Relaxed structures from a DFT study of O on N's site next to O on N's site in AlN (P63mc)

They can include metastable forms and reference structures, such as a clean host or a free molecule. Learned potentials proposed many of the starting structures, and made any amorphous part.

A periodic cell (Al80N78O2, charge +2), relaxed in HSE06:
160
Lattice="-12.419 0 0 6.2095 -5.3776 9.9362 -1.5524 13.4439 0" pbc="T T T"
Al -6.21 1.793 0.007
Al -3.106 1.793 0.008
Al -4.661 9.861 0.006
Al -6.211 12.55 0.016
Al -3.108 12.553 0.007
N -10.868 -0.894 1.894
N -7.76 -0.896 1.896
N -4.657 -0.896 1.905
N -1.554 -0.896 1.901
N -9.313 1.792 1.896
N -6.207 1.791 1.9
N -3.106 1.791 1.901
N -0.002 1.792 1.896
N -10.867 4.483 1.912
N -7.758 4.479 1.895
N -4.657 4.48 1.896
N -1.555 4.48 1.896
N -9.314 7.168 1.91
N -6.209 7.172 1.896
N -3.106 7.171 1.896
N 0.004 7.173 1.933
N -10.869 9.861 1.911
N -7.762 9.861 1.898
N -4.658 9.861 1.901
N -1.552 9.859 1.913
Al -10.857 6.268 2.379
Al -0.001 8.975 2.381
Al -10.867 0.901 2.478
Al -7.759 0.898 2.483
Al -4.658 0.897 2.493
Al -1.556 0.898 2.485
Al -9.302 3.578 2.472
Al -6.206 3.581 2.484
Al -3.111 3.581 2.483
Al -0.01 3.578 2.472
Al -7.749 6.265 2.471
Al -4.661 6.269 2.477
Al -1.571 6.263 2.465
Al -9.305 8.968 2.464
Al -6.209 8.962 2.48
Al -3.116 8.959 2.475
Al -10.866 11.669 2.471
Al -7.761 11.656 2.486
Al -4.659 11.654 2.49
Al -1.553 11.666 2.475
N -9.326 -1.798 4.373
N -6.217 -1.797 4.384
N -3.103 -1.796 4.386
N 0.012 -1.8 4.375
N -7.765 0.9 4.383
N -4.658 0.895 4.39
N -1.551 0.899 4.383
N 1.552 0.905 4.378
N -9.317 3.604 4.376
N -6.21 3.584 4.385
N -3.104 3.588 4.383
N 0.002 3.606 4.375
N -7.775 6.268 4.375
N -4.656 6.27 4.379
N -1.535 6.286 4.369
O 1.541 6.299 4.362
N -9.345 8.946 4.37
O 0.014 8.943 4.361
N -6.215 8.956 4.379
N -3.091 8.955 4.375
Al -7.76 -0.888 4.97
Al -4.658 -0.897 4.974
Al -1.557 -0.89 4.969
Al 1.551 -0.88 4.971
Al -9.312 1.792 4.968
Al -6.208 1.791 4.976
Al -3.107 1.791 4.974
Al -0.003 1.792 4.968
Al 1.553 4.412 4.982
Al -7.751 4.474 4.976
Al -4.659 4.476 4.973
Al -1.563 4.474 4.971
Al -0.039 7.149 4.977
Al -9.253 7.194 4.984
Al -6.204 7.166 4.967
Al -3.117 7.165 4.97
Al -7.756 9.863 4.967
Al -4.665 9.859 4.968
Al -1.616 9.898 4.981
Al 1.603 9.902 4.983
N 0.017 -3.597 6.842
N 3.092 -3.592 6.843
N 1.551 4.503 6.845
N -9.327 7.163 6.845
N 0.018 7.181 6.821
N -6.218 -3.591 6.859
N -3.101 -3.589 6.861
N -7.767 -0.898 6.865
N -4.658 -0.899 6.872
N -1.547 -0.9 6.864
N 1.552 -0.894 6.861
N -6.21 1.792 6.879
N -3.104 1.792 6.875
N 0.002 1.8 6.862
N 3.103 1.8 6.865
N -7.761 4.482 6.871
N -4.657 4.481 6.874
N -1.55 4.488 6.862
N -6.213 7.168 6.862
N -3.1 7.169 6.859
Al -6.212 -1.793 7.452
Al -3.103 -1.794 7.451
Al 0.004 -1.788 7.454
Al 3.1 -1.785 7.455
Al -7.765 0.897 7.453
Al -4.656 0.894 7.457
Al -1.549 0.896 7.451
Al 1.551 0.9 7.452
Al -6.208 3.584 7.459
Al -3.105 3.585 7.454
Al -0.005 3.586 7.454
Al 3.108 3.587 7.456
Al -7.757 6.271 7.457
Al -4.658 6.274 7.453
Al -1.556 6.273 7.453
Al 1.556 6.276 7.474
Al -6.21 8.963 7.45
Al -3.107 8.959 7.453
Al 0.002 8.968 7.474
Al 3.103 8.964 7.456
N -4.658 -4.479 9.346
N -1.547 -4.479 9.344
N 1.553 -4.485 9.349
N 4.651 -4.483 9.343
N 0.002 -1.799 9.344
N 3.102 -1.799 9.346
N 1.552 0.895 9.348
N 0.003 3.589 9.347
N -1.544 6.281 9.342
N -6.212 -1.794 9.352
N -3.103 -1.793 9.351
N -4.658 0.896 9.372
N -1.549 0.896 9.351
N 4.655 0.897 9.358
N -6.212 3.588 9.373
N -3.101 3.589 9.358
N 3.099 3.591 9.352
N -7.768 6.279 9.351
N -4.655 6.278 9.352
N 1.548 6.278 9.351
Al -6.211 -3.588 9.933
Al -3.103 -3.587 9.932
Al -4.656 -0.908 9.925
Al -1.548 -0.9 9.931
Al 1.551 -0.899 9.935
Al 4.652 -0.902 9.931
Al -6.216 1.789 9.921
Al -3.094 1.794 9.924
Al 0.003 1.793 9.932
Al 3.097 1.792 9.931
Al -4.65 4.49 9.925
Al -1.546 4.487 9.933
Al 4.647 4.489 9.929
Al -6.21 7.176 9.931
Al -3.1 7.175 9.933

A periodic cell (Al80N78O2), relaxed in HSE06:
160
Lattice="-12.419 0 0 6.2095 -5.3776 9.9362 -1.5524 13.4439 0" pbc="T T T"
Al -12.423 1.794 0.003
Al -9.317 1.8 0.005
Al -6.206 1.798 0.002
Al -3.108 1.79 0
Al -4.65 4.479 0.005
Al -1.553 4.476 0.019
Al -6.18 7.168 0.005
Al -3.058 7.163 0.036
Al -10.86 9.883 0.011
Al -4.638 9.855 0.005
Al -12.419 12.558 0.003
O -11.66 7.614 1.51
O -9.081 7.276 1.83
N -10.862 -0.879 1.901
N -7.738 -0.855 1.895
N -4.648 -0.908 1.895
N -1.539 -0.912 1.896
N -3.124 1.749 1.897
N -9.322 1.816 1.903
N -6.208 1.805 1.901
N -0.008 1.785 1.9
N -1.64 4.373 1.894
N -10.901 4.493 1.878
N -7.781 4.503 1.895
N -4.676 4.473 1.905
N -3.054 7.133 1.933
N -6.17 7.171 1.9
N -4.615 9.845 1.903
N -1.503 9.831 1.883
N -7.725 9.872 1.891
N -10.791 9.975 1.907
Al -10.872 0.911 2.489
Al -7.763 0.925 2.486
Al -4.67 0.877 2.486
Al -1.555 0.882 2.484
Al -3.156 3.527 2.496
Al -9.346 3.618 2.482
Al -6.227 3.592 2.488
Al -0.048 3.578 2.487
Al -7.707 6.279 2.48
Al -4.632 6.265 2.495
Al -3.06 8.931 2.495
Al -9.283 9.01 2.458
Al -6.178 8.966 2.48
Al 0.1 9.027 2.45
Al -4.644 11.64 2.48
Al -1.535 11.642 2.478
Al -10.839 11.721 2.496
Al -7.757 11.662 2.478
Al -1.562 6.128 2.642
Al -11.421 6.176 2.569
N -9.314 8.948 4.345
N 0.007 8.939 4.342
N -9.311 -1.783 4.393
N -6.218 -1.797 4.376
N -3.101 -1.798 4.377
N 0.007 -1.804 4.377
N -7.765 0.903 4.385
N -4.668 0.883 4.386
N -1.551 0.885 4.383
N 1.552 0.898 4.387
N -9.333 3.589 4.379
N -6.227 3.589 4.387
N -3.134 3.553 4.393
N -0.022 3.581 4.396
N -7.783 6.286 4.357
N -4.689 6.271 4.39
N 1.54 6.274 4.385
N -6.208 8.964 4.378
N -3.102 8.952 4.392
N -1.671 6.213 4.548
Al -0.062 7.134 4.946
Al -7.759 -0.888 4.975
Al -4.66 -0.912 4.959
Al -1.547 -0.907 4.967
Al 1.552 -0.895 4.972
Al -9.316 1.797 4.972
Al -6.214 1.794 4.969
Al -3.11 1.77 4.969
Al -0.002 1.786 4.976
Al -1.591 4.431 5.032
Al -7.784 4.49 4.956
Al -4.665 4.481 4.97
Al 1.538 4.478 4.978
Al -9.338 7.165 4.957
Al -6.229 7.174 4.967
Al -3.163 7.169 5.024
Al -1.545 9.844 4.959
Al -7.764 9.854 4.957
Al -4.653 9.857 4.967
Al 1.555 9.852 4.95
N 3.104 -3.59 6.849
N -7.777 4.494 6.847
N -6.218 -3.589 6.855
N -3.108 -3.584 6.864
N 0.004 -3.588 6.859
N -7.759 -0.889 6.873
N -4.658 -0.913 6.85
N -1.549 -0.901 6.867
N 1.554 -0.896 6.867
N -6.197 1.798 6.872
N -3.092 1.786 6.863
N 0.012 1.783 6.877
N 3.119 1.791 6.874
N -4.649 4.491 6.862
N -1.557 4.451 6.918
N 1.55 4.476 6.873
N -9.325 7.172 6.856
N -6.224 7.172 6.863
N -3.134 7.187 6.91
N -0.012 7.167 6.859
Al -6.212 -1.798 7.45
Al -3.105 -1.796 7.449
Al 3.105 -1.796 7.446
Al -4.636 0.877 7.417
Al -6.213 3.613 7.413
Al -1.568 6.271 7.439
Al 1.541 6.275 7.445
Al -6.214 8.965 7.45
Al -0.001 8.955 7.447
Al 3.099 8.961 7.449
Al 0.005 -1.796 7.451
Al -7.747 0.9 7.467
Al -1.542 0.891 7.457
Al 1.569 0.893 7.463
Al -3.116 3.574 7.471
Al 0.006 3.574 7.471
Al 3.106 3.584 7.457
Al -7.775 6.281 7.45
Al -4.673 6.28 7.467
Al -3.108 8.975 7.464
N -4.659 -4.473 9.348
N 1.551 -4.481 9.345
N 4.654 -4.481 9.347
N -6.213 -1.794 9.345
N -3.103 -1.791 9.347
N 3.104 -1.793 9.34
N -4.6 0.87 9.297
N -6.203 3.642 9.287
N -7.764 6.283 9.348
N -1.553 6.277 9.346
N 1.555 6.27 9.348
N -1.551 -4.463 9.358
N 0.003 -1.787 9.35
N -1.536 0.902 9.362
N 1.589 0.897 9.363
N 4.725 0.915 9.387
N -3.107 3.584 9.373
N 0.017 3.581 9.364
N 3.121 3.576 9.357
N -4.658 6.292 9.356
Al -6.103 1.853 9.813
Al -4.659 -0.899 9.923
Al -1.552 -0.896 9.93
Al -3.093 1.797 9.926
Al -1.537 4.488 9.928
Al 4.668 4.488 9.917
Al -3.1 7.185 9.931
Al 0.001 7.168 9.931
Al 3.103 7.171 9.935

A periodic cell (Al80N78O2, charge -2), relaxed in HSE06:
160
Lattice="-12.419 0 0 6.2095 -5.3776 9.9362 -1.5524 13.4439 0" pbc="T T T"
Al -9.319 1.803 0.017
Al -6.216 1.801 0.017
Al -7.772 4.486 0.015
Al -4.653 4.476 0.004
Al -1.548 4.477 0.001
Al -12.392 7.162 0.048
Al -6.212 7.159 0.018
Al -3.09 7.157 0.013
Al -7.761 9.85 0.004
Al -10.858 9.859 0.002
Al -12.428 12.543 0
Al -9.334 12.552 0.027
N -9.26 7.222 1.825
N -10.865 -0.903 1.9
N -7.771 -0.885 1.917
N -4.653 -0.876 1.883
N -1.558 -0.887 1.88
N -9.318 1.806 1.912
N -6.218 1.804 1.911
N -3.1 1.809 1.893
N -0.003 1.771 1.87
N -10.879 4.458 1.855
N -7.773 4.488 1.909
N -4.656 4.483 1.905
N -1.546 4.489 1.896
N -6.203 7.165 1.91
N -3.089 7.167 1.906
N -10.847 9.863 1.89
N -7.724 9.886 1.877
N -4.651 9.861 1.887
N -1.572 9.874 1.856
N 0.053 7.175 1.959
Al -10.867 0.894 2.487
Al -7.772 0.906 2.504
Al -4.655 0.911 2.476
Al -1.555 0.901 2.478
Al -9.342 3.616 2.536
Al -6.22 3.601 2.499
Al -3.093 3.601 2.498
Al 0.007 3.569 2.471
Al -7.785 6.286 2.523
Al -4.649 6.28 2.498
Al -1.517 6.287 2.511
Al -9.267 8.986 2.47
Al -6.2 8.966 2.481
Al -3.1 8.968 2.465
Al -0.005 8.999 2.454
Al -10.867 11.64 2.521
Al -7.753 11.667 2.478
Al -4.66 11.658 2.463
Al -1.562 11.66 2.484
Al -10.733 6.243 2.593
O -0.168 9.536 4.147
N -0.017 3.489 4.338
N -9.157 9.05 4.317
N -9.3 -1.823 4.404
N -6.181 -1.754 4.377
N -3.114 -1.775 4.371
N -0.062 -1.692 4.38
N -7.762 0.894 4.395
N -4.655 0.924 4.377
N -1.58 0.914 4.374
N 1.561 0.873 4.383
N -9.341 3.574 4.428
N -6.218 3.599 4.392
N -3.096 3.613 4.394
N -7.73 6.291 4.409
N -4.651 6.292 4.392
N -1.592 6.301 4.385
N -6.166 8.978 4.378
N -3.103 8.989 4.373
Al -9.449 7.19 4.84
O 1.26 7.848 4.77
Al 1.537 9.668 4.908
Al -7.766 -0.916 4.964
Al -4.653 -0.867 4.962
Al -1.592 -0.85 4.97
Al 1.564 -0.921 4.961
Al -9.322 1.791 4.984
Al -6.219 1.805 4.967
Al -3.107 1.825 4.964
Al 0.004 1.76 4.961
Al -7.797 4.503 4.975
Al -4.658 4.5 4.969
Al -1.483 4.49 4.977
Al 1.453 4.573 4.999
Al -6.211 7.188 4.972
Al -3.102 7.193 4.977
Al -7.705 9.894 4.959
Al -4.651 9.878 4.963
Al -1.638 9.981 4.962
Al 0.073 6.68 5.213
N -0.008 -3.575 6.847
N 3.08 -3.607 6.841
N -9.342 7.13 6.823
N -6.202 -3.589 6.865
N -3.101 -3.58 6.864
N -7.756 -0.909 6.867
N -4.656 -0.894 6.862
N -1.565 -0.895 6.866
N 1.548 -0.907 6.868
N -6.207 1.788 6.865
N -3.107 1.792 6.863
N -0.002 1.767 6.864
N 3.12 1.752 6.883
N -7.755 4.464 6.881
N -4.663 4.484 6.868
N -1.554 4.469 6.888
N -6.215 7.176 6.872
N -3.127 7.174 6.88
N 1.584 4.387 6.966
N -0.081 7.158 7.05
Al -6.21 -1.803 7.445
Al 3.104 -1.82 7.421
Al -3.109 3.587 7.442
Al 1.529 6.218 7.436
Al -7.787 6.273 7.415
Al 3.086 8.928 7.397
Al -3.108 -1.791 7.454
Al -0.006 -1.784 7.455
Al -7.748 0.877 7.462
Al -4.659 0.897 7.451
Al -1.554 0.894 7.45
Al 1.555 0.884 7.458
Al 3.126 3.542 7.471
Al -6.207 3.579 7.458
Al 0.006 3.561 7.467
Al -4.675 6.277 7.456
Al -1.605 6.254 7.52
Al -6.209 8.962 7.453
Al -3.106 8.963 7.459
Al -0.012 8.955 7.464
N 4.649 -4.487 9.318
N -6.212 -1.8 9.336
N -3.104 -1.793 9.342
N 3.107 -1.791 9.337
N -4.651 0.895 9.338
N -1.546 0.888 9.337
N -3.106 3.595 9.328
N -7.765 6.277 9.328
N -4.651 -4.482 9.35
N -1.556 -4.475 9.359
N 1.543 -4.458 9.369
N -0.007 -1.788 9.355
N 1.557 0.89 9.359
N 4.681 0.893 9.365
N -6.2 3.576 9.362
N -0.008 3.566 9.364
N 3.122 3.559 9.368
N -4.666 6.276 9.353
N -1.588 6.267 9.399
N 1.552 6.261 9.358
Al -6.216 -3.595 9.915
Al 3.108 -3.581 9.927
Al -4.661 -0.898 9.929
Al -3.095 1.802 9.911
Al 1.558 4.466 9.917
Al 4.656 4.484 9.916
Al -0.006 7.171 9.906
Al 3.097 7.166 9.916

A periodic cell (Al80N78O2, charge +2), relaxed in DD-r2SCAN (23.6% exact exchange):
160
Lattice="-12.3744 0 0 6.1872 -5.3583 9.9012 -1.5468 13.3956 0" pbc="T T T"
Al -6.188 1.786 0.007
Al -3.095 1.786 0.008
Al -4.645 9.826 0.006
Al -6.189 12.505 0.015
Al -3.097 12.507 0.007
N -10.829 -0.891 1.887
N -7.733 -0.893 1.889
N -4.641 -0.893 1.898
N -1.549 -0.893 1.894
N -9.28 1.786 1.889
N -6.186 1.784 1.893
N -3.095 1.784 1.894
N -0.003 1.786 1.889
N -10.828 4.468 1.905
N -7.731 4.463 1.888
N -4.641 4.464 1.889
N -1.549 4.465 1.889
N -9.281 7.142 1.904
N -6.187 7.146 1.889
N -3.095 7.146 1.889
N 0.005 7.148 1.927
N -10.831 9.825 1.904
N -7.735 9.825 1.891
N -4.641 9.825 1.894
N -1.546 9.823 1.906
Al -10.818 6.245 2.372
Al -0.001 8.943 2.374
Al -10.828 0.898 2.469
Al -7.731 0.895 2.474
Al -4.641 0.893 2.484
Al -1.55 0.895 2.476
Al -9.269 3.566 2.463
Al -6.184 3.568 2.475
Al -3.1 3.568 2.474
Al -0.01 3.566 2.463
Al -7.721 6.242 2.462
Al -4.644 6.246 2.468
Al -1.566 6.241 2.457
Al -9.273 8.936 2.455
Al -6.187 8.93 2.471
Al -3.105 8.927 2.466
Al -10.827 11.626 2.462
Al -7.734 11.614 2.477
Al -4.643 11.612 2.481
Al -1.548 11.624 2.466
O 1.535 6.276 4.346
O 0.014 8.91 4.345
N -9.293 -1.793 4.358
N -6.195 -1.791 4.368
N -3.092 -1.79 4.37
N 0.012 -1.795 4.36
N -7.737 0.896 4.367
N -4.641 0.891 4.374
N -1.545 0.896 4.367
N 1.546 0.902 4.363
N -9.284 3.591 4.36
N -6.188 3.571 4.369
N -3.093 3.575 4.368
N 0.002 3.594 4.359
N -7.748 6.245 4.359
N -4.64 6.247 4.363
N -1.528 6.263 4.354
N -9.313 8.913 4.354
N -6.193 8.924 4.363
N -3.079 8.923 4.36
Al -0.004 1.785 4.95
Al -6.182 7.14 4.95
Al -7.728 9.827 4.949
Al -4.648 9.823 4.95
Al -7.733 -0.885 4.952
Al -4.642 -0.894 4.956
Al -1.552 -0.887 4.951
Al 1.546 -0.877 4.953
Al -9.279 1.785 4.95
Al -6.186 1.784 4.958
Al -3.097 1.784 4.956
Al 1.548 4.397 4.963
Al -7.723 4.458 4.958
Al -4.643 4.46 4.955
Al -1.557 4.458 4.953
Al -3.106 7.139 4.952
Al -0.038 7.124 4.958
Al -9.222 7.167 4.965
Al -1.609 9.861 4.963
Al 1.596 9.866 4.964
N -6.197 -3.578 6.834
N -3.09 -3.576 6.836
N 0.016 -3.584 6.817
N 3.08 -3.579 6.818
N -7.74 -0.895 6.841
N -4.642 -0.896 6.848
N -1.542 -0.897 6.839
N 1.546 -0.891 6.836
N -3.093 1.786 6.85
N 0.001 1.794 6.837
N 3.091 1.794 6.84
N -7.734 4.466 6.846
N -4.641 4.465 6.849
N -1.545 4.472 6.837
N 1.545 4.487 6.819
N -9.294 7.137 6.82
N -6.191 7.142 6.838
N -3.089 7.143 6.835
N 0.018 7.155 6.796
N -6.188 1.786 6.854
Al -6.19 -1.787 7.425
Al -3.092 -1.788 7.425
Al 0.004 -1.782 7.427
Al 3.089 -1.779 7.429
Al -7.737 0.894 7.427
Al -4.64 0.89 7.431
Al -1.544 0.892 7.425
Al 1.545 0.897 7.425
Al -6.186 3.571 7.433
Al -3.094 3.572 7.428
Al -0.005 3.574 7.428
Al 3.097 3.574 7.429
Al -7.73 6.248 7.43
Al -4.641 6.251 7.426
Al -1.551 6.251 7.426
Al 1.55 6.254 7.447
Al -6.188 8.93 7.424
Al -3.096 8.927 7.427
Al 0.002 8.935 7.446
Al 3.092 8.931 7.43
N -4.642 -4.463 9.312
N -1.542 -4.463 9.311
N 1.547 -4.469 9.315
N 4.634 -4.467 9.31
N -6.19 -1.788 9.318
N -3.093 -1.787 9.318
N 0.002 -1.793 9.311
N 3.091 -1.792 9.312
N -4.641 0.893 9.339
N -1.544 0.892 9.318
N 1.546 0.892 9.314
N 4.638 0.894 9.325
N -6.19 3.575 9.339
N -3.091 3.576 9.325
N 0.003 3.576 9.313
N 3.088 3.578 9.318
N -7.74 6.256 9.318
N -4.639 6.255 9.318
N -1.539 6.258 9.308
N 1.543 6.255 9.317
Al -6.189 -3.575 9.898
Al -3.092 -3.574 9.897
Al -4.64 -0.905 9.89
Al -1.543 -0.897 9.895
Al 1.545 -0.895 9.899
Al 4.635 -0.899 9.896
Al -6.194 1.783 9.886
Al -3.083 1.787 9.889
Al 0.003 1.786 9.897
Al 3.086 1.786 9.896
Al -4.634 4.474 9.89
Al -1.541 4.471 9.898
Al 4.63 4.473 9.894
Al -3.09 7.149 9.898
Al -6.188 7.151 9.896

A periodic cell (Al80N78O2), relaxed in DD-r2SCAN (23.6% exact exchange):
160
Lattice="-12.3744 0 0 6.1872 -5.3583 9.9012 -1.5468 13.3956 0" pbc="T T T"
Al -12.377 1.79 0.002
Al -9.282 1.796 0.004
Al -6.181 1.793 0.001
Al -3.095 1.785 -0.001
Al -4.632 4.464 0.005
Al -1.546 4.461 0.018
Al -6.156 7.144 0.004
Al -3.045 7.138 0.036
Al -4.619 9.821 0.004
Al -10.818 9.851 0.008
Al -12.373 12.515 0.002
O -11.621 7.587 1.504
O -9.047 7.253 1.821
N -10.821 -0.874 1.894
N -7.709 -0.85 1.888
N -4.629 -0.904 1.887
N -1.532 -0.907 1.888
N -3.111 1.744 1.889
N -9.287 1.812 1.895
N -6.185 1.799 1.893
N -0.006 1.781 1.892
N -1.633 4.358 1.887
N -10.861 4.48 1.871
N -7.752 4.489 1.887
N -4.658 4.458 1.898
N -6.147 7.147 1.892
N -3.041 7.108 1.927
N -7.696 9.838 1.883
N -4.597 9.811 1.895
N -1.495 9.797 1.875
N -10.75 9.94 1.898
Al -9.247 8.979 2.448
Al 0.103 8.997 2.439
Al -10.832 0.91 2.479
Al -7.734 0.923 2.476
Al -4.652 0.876 2.476
Al -1.548 0.881 2.474
Al -3.144 3.515 2.487
Al -9.311 3.608 2.473
Al -6.204 3.58 2.478
Al -0.046 3.568 2.478
Al -4.615 6.244 2.486
Al -7.68 6.258 2.47
Al -6.155 8.936 2.47
Al -3.047 8.9 2.486
Al -7.727 11.621 2.468
Al -4.625 11.6 2.47
Al -1.528 11.602 2.469
Al -10.799 11.68 2.486
Al -1.558 6.103 2.638
Al -11.38 6.158 2.559
N -7.753 6.265 4.341
N -9.278 8.917 4.328
N 0.009 8.908 4.325
N -9.275 -1.776 4.376
N -6.194 -1.789 4.36
N -3.088 -1.79 4.361
N 0.009 -1.797 4.36
N -7.736 0.902 4.368
N -4.65 0.881 4.37
N -1.544 0.883 4.367
N 1.548 0.896 4.371
N -3.121 3.54 4.377
N -9.298 3.578 4.362
N -6.204 3.577 4.37
N -0.02 3.57 4.38
N -4.671 6.25 4.374
N 1.537 6.253 4.368
N -6.184 8.934 4.362
N -3.089 8.921 4.376
N -1.668 6.189 4.534
Al -4.641 -0.908 4.94
Al -1.54 -0.902 4.948
Al -7.755 4.475 4.937
Al -9.303 7.141 4.937
Al -6.205 7.15 4.948
Al -0.062 7.107 4.923
Al -7.735 9.82 4.939
Al -4.635 9.823 4.948
Al -1.538 9.81 4.941
Al 1.551 9.818 4.932
Al -7.73 -0.884 4.957
Al 1.549 -0.891 4.953
Al -9.281 1.791 4.953
Al -6.19 1.789 4.951
Al -3.097 1.765 4.951
Al 0 1.781 4.958
Al -1.585 4.415 5.015
Al -4.647 4.466 4.951
Al 1.534 4.464 4.959
Al -3.151 7.145 5.006
N -6.194 -3.574 6.83
N -3.095 -3.57 6.839
N 0.006 -3.573 6.833
N 3.094 -3.575 6.824
N -7.729 -0.884 6.848
N -4.64 -0.908 6.825
N -1.542 -0.896 6.841
N 1.55 -0.891 6.842
N -6.173 1.793 6.847
N -3.079 1.781 6.838
N 3.11 1.786 6.849
N -7.747 4.48 6.822
N -4.63 4.476 6.837
N 1.546 4.461 6.848
N -9.29 7.148 6.83
N -6.201 7.148 6.838
N -0.01 7.143 6.832
N 0.014 1.778 6.852
N -1.55 4.435 6.893
N -3.121 7.163 6.885
Al -6.188 -1.789 7.423
Al -3.092 -1.788 7.422
Al 0.007 -1.788 7.424
Al 3.096 -1.788 7.419
Al -7.717 0.898 7.44
Al -4.618 0.876 7.39
Al -1.535 0.89 7.43
Al 1.565 0.891 7.436
Al -6.188 3.601 7.386
Al -3.104 3.562 7.444
Al 0.008 3.562 7.444
Al 3.097 3.572 7.43
Al -1.561 6.25 7.411
Al -7.745 6.26 7.423
Al -4.655 6.26 7.44
Al 1.537 6.254 7.417
Al -6.191 8.935 7.423
Al -3.095 8.944 7.437
Al 0.001 8.924 7.419
Al 3.09 8.93 7.422
N -4.641 -4.455 9.314
N 1.547 -4.464 9.311
N 4.639 -4.463 9.313
N -1.544 -4.445 9.324
N -6.188 -1.786 9.311
N -3.09 -1.783 9.313
N 0.005 -1.779 9.316
N 3.095 -1.786 9.306
N -4.581 0.87 9.263
N -1.528 0.9 9.327
N 1.585 0.895 9.33
N -6.178 3.632 9.253
N -3.094 3.572 9.339
N 0.019 3.57 9.33
N 3.112 3.564 9.323
N 1.551 6.249 9.313
N -7.734 6.262 9.314
N -4.64 6.272 9.321
N -1.546 6.256 9.312
N 4.711 0.914 9.354
Al -6.077 1.85 9.778
Al -4.64 -0.893 9.887
Al -1.544 -0.891 9.894
Al -3.079 1.791 9.89
Al -1.53 4.473 9.892
Al 4.654 4.473 9.881
Al 0.003 7.143 9.895
Al 3.094 7.147 9.899
Al -3.087 7.161 9.895

A periodic cell (Al80N78O2, charge -2), relaxed in DD-r2SCAN (23.6% exact exchange):
160
Lattice="-12.3744 0 0 6.1872 -5.3583 9.9012 -1.5468 13.3956 0" pbc="T T T"
Al -9.287 1.794 0.017
Al -6.194 1.792 0.017
Al -7.745 4.468 0.015
Al -4.637 4.458 0.004
Al -1.543 4.459 0.002
Al -12.348 7.135 0.047
Al -6.19 7.131 0.018
Al -3.079 7.129 0.013
Al -10.82 9.822 0.002
Al -7.734 9.813 0.004
Al -12.385 12.496 0
Al -9.302 12.505 0.027
N -10.84 4.439 1.848
N -9.227 7.195 1.818
N -1.567 9.838 1.85
N -10.827 -0.902 1.893
N -7.744 -0.884 1.91
N -4.637 -0.874 1.877
N -1.554 -0.885 1.873
N -9.285 1.797 1.905
N -6.196 1.796 1.904
N -3.09 1.802 1.887
N -0.003 1.763 1.864
N -7.746 4.47 1.903
N -4.64 4.466 1.898
N -1.54 4.472 1.89
N -6.18 7.138 1.903
N -3.079 7.14 1.899
N -10.81 9.825 1.884
N -7.697 9.849 1.87
N -4.635 9.824 1.881
N 0.052 7.149 1.952
Al -0.006 8.966 2.446
Al -10.829 0.888 2.479
Al -7.745 0.901 2.496
Al -4.639 0.907 2.468
Al -1.55 0.896 2.469
Al -9.309 3.599 2.527
Al -6.198 3.586 2.491
Al -3.082 3.587 2.491
Al 0.007 3.554 2.463
Al -7.756 6.263 2.514
Al -4.633 6.256 2.49
Al -1.513 6.264 2.503
Al -6.178 8.932 2.472
Al -3.089 8.934 2.457
Al -9.234 8.952 2.46
Al -10.829 11.597 2.512
Al -7.725 11.623 2.469
Al -4.645 11.614 2.454
Al -1.558 11.617 2.475
Al -10.696 6.218 2.577
O -0.17 9.496 4.133
N -0.016 3.474 4.323
N -9.125 9.016 4.299
N -9.268 -1.818 4.388
N -3.104 -1.771 4.356
N -6.16 -1.75 4.361
N -0.062 -1.689 4.365
N -7.735 0.889 4.379
N -4.639 0.919 4.363
N -1.574 0.908 4.359
N 1.555 0.868 4.368
N -9.307 3.558 4.412
N -6.195 3.584 4.377
N -3.083 3.599 4.38
N -7.705 6.266 4.392
N -4.635 6.268 4.377
N -1.587 6.28 4.37
N -6.145 8.944 4.363
N -3.093 8.956 4.358
Al -9.421 7.163 4.822
O 1.253 7.821 4.765
Al -7.739 -0.915 4.947
Al -4.638 -0.866 4.945
Al 1.557 -0.92 4.944
Al -3.095 1.817 4.947
Al 0.003 1.752 4.945
Al 1.529 9.63 4.892
Al -4.636 9.841 4.945
Al -7.68 9.855 4.941
Al -1.631 9.942 4.944
Al -1.586 -0.85 4.952
Al -9.289 1.783 4.967
Al -6.197 1.796 4.95
Al -7.769 4.485 4.958
Al -4.641 4.482 4.952
Al -1.473 4.474 4.961
Al 1.446 4.555 4.984
Al -6.191 7.16 4.955
Al -3.092 7.166 4.961
Al 0.071 6.659 5.198
N -6.181 -3.579 6.841
N -3.091 -3.569 6.84
N -0.009 -3.564 6.822
N 3.068 -3.595 6.818
N -7.729 -0.908 6.843
N -4.64 -0.893 6.838
N -1.56 -0.893 6.842
N 1.541 -0.906 6.844
N -6.185 1.78 6.841
N -3.097 1.784 6.839
N -0.002 1.758 6.84
N -4.647 4.466 6.845
N -9.31 7.102 6.8
N -6.194 7.149 6.848
N 3.108 1.743 6.859
N -7.727 4.446 6.857
N 1.578 4.366 6.944
N -1.549 4.452 6.866
N -3.117 7.146 6.857
N -0.084 7.131 7.028
Al -6.189 -1.799 7.419
Al -3.098 -1.787 7.428
Al -0.007 -1.779 7.429
Al 3.092 -1.815 7.396
Al -7.721 0.872 7.436
Al -4.642 0.892 7.425
Al -1.549 0.888 7.425
Al 1.549 0.879 7.432
Al 0.006 3.545 7.442
Al 3.115 3.527 7.445
Al -6.186 3.564 7.432
Al -3.098 3.572 7.416
Al -7.761 6.248 7.389
Al 1.52 6.192 7.407
Al -4.66 6.252 7.43
Al -6.188 8.928 7.426
Al -3.096 8.929 7.433
Al -0.013 8.921 7.438
Al 3.073 8.894 7.372
Al -1.601 6.23 7.495
N -4.635 -4.468 9.317
N -1.551 -4.461 9.326
N 4.632 -4.473 9.286
N 1.536 -4.443 9.337
N -6.191 -1.795 9.303
N -3.093 -1.789 9.309
N -0.008 -1.784 9.322
N 3.095 -1.786 9.305
N -4.635 0.89 9.306
N -1.541 0.883 9.304
N 1.551 0.885 9.326
N 4.663 0.888 9.332
N 3.111 3.545 9.336
N -6.179 3.561 9.329
N -3.096 3.579 9.296
N -0.009 3.551 9.333
N 1.545 6.236 9.324
N -7.739 6.253 9.295
N -4.65 6.251 9.32
N -1.584 6.243 9.367
Al -6.195 -3.585 9.88
Al 3.096 -3.57 9.892
Al -4.644 -0.897 9.893
Al -3.084 1.793 9.876
Al 1.552 4.448 9.882
Al 4.638 4.466 9.881
Al -0.006 7.143 9.871
Al 3.084 7.138 9.881
